Relaxed surfaces of TaRhTe4 (Pmn21)

Miller indices refer to the conventional cell with roughly a = 3.8 Å, b = 12.5 Å, c = 13.2 Å. A slab's termination, or an adsorbate's site, needn't be the most stable one. Unless it was free, the lattice is the bulk crystal's, which may come from another functional.

A (001) slab (4 Rh, 4 Ta and 16 Te atoms), relaxed in RPBE with the first 15 atoms held:
24
Lattice="3.7781 0 0 0 12.6699 0 0 0 25.5601" pbc="T T F"
Te 1.889 4.104 6.168
Te 1.889 10.254 6.243
Te 0 0.85 6.695
Te 0 7.17 6.825
Ta 0 3.418 8.103
Rh 0 9.555 8.098
Rh 1.889 5.895 8.212
Ta 1.889 12.01 8.267
Te 1.889 8.282 9.476
Te 1.889 1.9 9.657
Te 0 5.221 10.089
Te 0 11.31 10.198
Te 0 2.427 12.928
Te 0 8.56 12.862
Te 1.889 11.819 13.439
Te 1.889 5.504 13.591
Rh 1.889 3.106 14.818
Ta 1.889 9.263 14.797
Ta 0 0.666 14.968
Rh 0 6.792 14.952
Te 0 4.392 16.204
Te 0 10.76 16.393
Te 1.889 7.491 16.808
Te 1.889 1.356 16.901

A (001) slab with O added as an adsorbate (1 O, 8 Rh, 8 Ta and 32 Te atoms), relaxed in RPBE with the first 30 atoms held:
49
Lattice="7.5562 0 0 0 12.6699 0 0 0 25.5601" pbc="T T F"
Te 1.889 4.104 6.168
Te 5.667 4.104 6.168
Te 1.889 10.254 6.243
Te 5.667 10.254 6.243
Te 0 0.85 6.695
Te 3.778 0.85 6.695
Te 0 7.17 6.825
Te 3.778 7.17 6.825
Ta 0 3.418 8.103
Ta 3.778 3.418 8.103
Rh 0 9.555 8.098
Rh 3.778 9.555 8.098
Rh 1.889 5.895 8.212
Rh 5.667 5.895 8.212
Ta 1.889 12.01 8.267
Ta 5.667 12.01 8.267
Te 1.889 8.282 9.476
Te 5.667 8.282 9.476
Te 1.889 1.9 9.657
Te 5.667 1.9 9.657
Te 0 5.221 10.089
Te 3.778 5.221 10.089
Te 0 11.31 10.198
Te 3.778 11.31 10.198
Te 0 2.427 12.928
Te 3.778 2.427 12.928
Te 0 8.56 12.862
Te 3.778 8.56 12.862
Te 1.889 11.819 13.439
Te 5.667 11.819 13.439
Te 1.889 5.489 13.552
Te 5.667 5.473 13.576
Rh 1.889 3.083 14.781
Rh 5.667 3.081 14.819
Ta 1.889 9.163 14.786
Ta 5.667 9.079 14.896
Ta 0.018 0.669 14.955
Ta 3.76 0.669 14.955
Rh 0.013 6.761 14.954
Rh 3.765 6.761 14.954
Te 0.011 4.34 16.195
Te 3.767 4.34 16.195
O 5.667 10.272 16.266
Te 0.467 10.887 16.63
Te 3.311 10.887 16.63
Te 5.667 7.126 16.848
Te 1.889 7.424 16.818
Te 5.667 1.286 16.891
Te 1.889 1.451 16.897

A (001) slab with O added as an adsorbate (1 O, 8 Rh, 8 Ta and 32 Te atoms), relaxed in RPBE with the first 30 atoms held:
49
Lattice="7.5562 0 0 0 12.6699 0 0 0 25.5601" pbc="T T F"
Te 1.889 1.367 6.165
Te 5.667 1.367 6.165
Te 1.889 7.466 6.281
Te 5.667 7.466 6.281
Te 0 10.757 6.667
Te 3.778 10.757 6.667
Te 0 4.393 6.873
Te 3.778 4.393 6.873
Ta 0 0.668 8.094
Ta 3.778 0.668 8.094
Rh 0 6.775 8.143
Rh 3.778 6.775 8.143
Rh 1.889 3.112 8.257
Rh 5.667 3.112 8.257
Ta 1.889 9.264 8.267
Ta 5.667 9.264 8.267
Te 1.889 5.497 9.531
Te 5.667 5.497 9.531
Te 1.889 11.819 9.621
Te 5.667 11.819 9.621
Te 0 2.427 10.132
Te 3.778 2.427 10.132
Te 0 8.56 10.198
Te 3.778 8.56 10.198
Te 0 11.31 12.862
Te 3.778 11.31 12.862
Te 0 5.221 12.971
Te 3.778 5.221 12.971
Te 1.889 1.9 13.403
Te 5.667 1.9 13.403
Te 1.889 8.252 13.622
Te 5.667 8.27 13.599
Rh 5.667 5.862 14.825
Ta 5.667 11.908 14.795
Ta 3.798 3.415 14.945
Ta 7.537 3.415 14.945
Rh 1.889 5.857 14.862
Ta 1.889 11.811 14.894
Rh 3.791 9.535 14.997
Rh 7.543 9.535 14.997
O 1.889 0.364 16.229
Te 3.789 7.112 16.243
Te 7.546 7.112 16.243
Te 4.252 0.975 16.632
Te 7.082 0.975 16.632
Te 1.889 4.019 16.886
Te 5.667 4.187 16.895
Te 1.889 9.901 16.892
Te 5.667 10.197 16.853

A (001) slab with O added as an adsorbate (1 O, 8 Rh, 8 Ta and 32 Te atoms), relaxed in RPBE with the first 30 atoms held:
49
Lattice="7.5562 0 0 0 12.6699 0 0 0 25.5601" pbc="T T F"
Te 1.889 4.104 6.168
Te 5.667 4.104 6.168
Te 1.889 10.254 6.243
Te 5.667 10.254 6.243
Te 0 0.85 6.695
Te 3.778 0.85 6.695
Te 0 7.17 6.825
Te 3.778 7.17 6.825
Ta 0 3.418 8.103
Ta 3.778 3.418 8.103
Rh 0 9.555 8.098
Rh 3.778 9.555 8.098
Rh 1.889 5.895 8.212
Rh 5.667 5.895 8.212
Ta 1.889 12.01 8.267
Ta 5.667 12.01 8.267
Te 1.889 8.282 9.476
Te 5.667 8.282 9.476
Te 1.889 1.9 9.657
Te 5.667 1.9 9.657
Te 0 5.221 10.089
Te 3.778 5.221 10.089
Te 0 11.31 10.198
Te 3.778 11.31 10.198
Te 0 2.427 12.928
Te 3.778 2.427 12.928
Te 0 8.56 12.862
Te 3.778 8.56 12.862
Te 1.889 11.819 13.439
Te 5.667 11.819 13.439
Te 1.959 5.371 13.45
Te 5.597 5.371 13.45
Rh 0 6.58 14.566
Rh 1.891 3.075 14.803
Rh 5.666 3.075 14.803
Rh 3.778 6.69 14.895
Ta 0 0.738 14.98
Ta 3.778 0.657 14.966
Ta 1.678 9.224 14.996
Ta 5.878 9.224 14.996
O 0 8.317 15.823
Te 3.778 4.347 16.187
Te 0 4.454 16.159
Te 3.778 10.77 16.329
Te 0 11.004 16.477
Te 1.908 1.384 16.911
Te 5.648 1.384 16.911
Te 2.402 7.519 17.172
Te 5.154 7.519 17.172

A (001) slab (8 Rh, 8 Ta and 32 Te atoms), relaxed in RPBE with the first 30 atoms held:
48
Lattice="7.5562 0 0 0 12.6699 0 0 0 25.5601" pbc="T T F"
Te 1.889 4.104 6.168
Te 5.667 4.104 6.168
Te 1.889 10.254 6.243
Te 5.667 10.254 6.243
Te 0 0.85 6.695
Te 3.778 0.85 6.695
Te 0 7.17 6.825
Te 3.778 7.17 6.825
Ta 0 3.418 8.103
Ta 3.778 3.418 8.103
Rh 0 9.555 8.098
Rh 3.778 9.555 8.098
Rh 1.889 5.895 8.212
Rh 5.667 5.895 8.212
Ta 1.889 12.01 8.267
Ta 5.667 12.01 8.267
Te 1.889 8.282 9.476
Te 5.667 8.282 9.476
Te 1.889 1.9 9.657
Te 5.667 1.9 9.657
Te 0 5.221 10.089
Te 3.778 5.221 10.089
Te 0 11.31 10.198
Te 3.778 11.31 10.198
Te 0 2.427 12.928
Te 3.778 2.427 12.928
Te 0 8.56 12.862
Te 3.778 8.56 12.862
Te 1.889 11.819 13.439
Te 5.667 11.819 13.439
Te 1.889 5.507 13.59
Te 5.667 5.507 13.59
Rh 1.889 3.11 14.819
Rh 5.667 3.11 14.819
Ta 1.889 9.267 14.798
Ta 5.667 9.267 14.798
Ta 0 0.665 14.967
Ta 3.778 0.665 14.967
Rh 0 6.793 14.954
Rh 3.778 6.793 14.954
Te 0 4.394 16.205
Te 3.778 4.394 16.205
Te 0 10.763 16.4
Te 3.778 10.763 16.4
Te 1.889 7.494 16.808
Te 5.667 7.494 16.808
Te 1.889 1.359 16.901
Te 5.667 1.359 16.901
